Relaxed surfaces of Pd9Mn2Br (P-4m2)

Miller indices refer to the conventional cell with roughly a = 3.9 Å, c = 25.5 Å. A slab's termination, or an adsorbate's site, needn't be the most stable one. Unless it was free, the lattice is the bulk crystal's, which may come from another functional.

A (001) slab (4 Br, 8 Mn and 36 Pd atoms), relaxed in r2SCAN:
48
Lattice="3.9178 0 0 0 3.9178 0 0 0 62.8704" pbc="T T F"
Br 1.959 0 7.096
Pd 0 0 8.924
Pd 1.959 1.959 8.86
Pd 1.959 0 10.829
Pd 0 1.959 10.903
Pd 0 0 12.795
Mn 1.959 1.959 12.781
Pd 1.959 0 14.743
Pd 0 1.959 14.719
Mn 0 0 16.686
Pd 1.959 1.959 16.676
Pd 1.959 0 18.615
Pd 0 1.959 18.622
Mn 0 0 20.551
Pd 1.959 1.959 20.561
Pd 1.959 0 22.518
Pd 0 1.959 22.495
Pd 0 0 24.444
Mn 1.959 1.959 24.458
Pd 1.959 0 26.337
Pd 0 1.959 26.409
Pd 0 0 28.321
Pd 1.959 1.959 28.378
Br 0 1.959 30.141
Br 1.959 0 32.73
Pd 0 0 34.549
Pd 1.959 1.959 34.493
Pd 1.959 0 36.461
Pd 0 1.959 36.533
Pd 0 0 38.427
Mn 1.959 1.959 38.412
Pd 1.959 0 40.375
Pd 0 1.959 40.352
Mn 0 0 42.319
Pd 1.959 1.959 42.309
Pd 1.959 0 44.248
Pd 0 1.959 44.255
Mn 0 0 46.184
Pd 1.959 1.959 46.194
Pd 0 1.959 48.127
Pd 1.959 0 48.151
Pd 0 0 50.075
Mn 1.959 1.959 50.089
Pd 1.959 0 51.967
Pd 0 1.959 52.041
Pd 0 0 53.947
Pd 1.959 1.959 54.011
Br 0 1.959 55.774
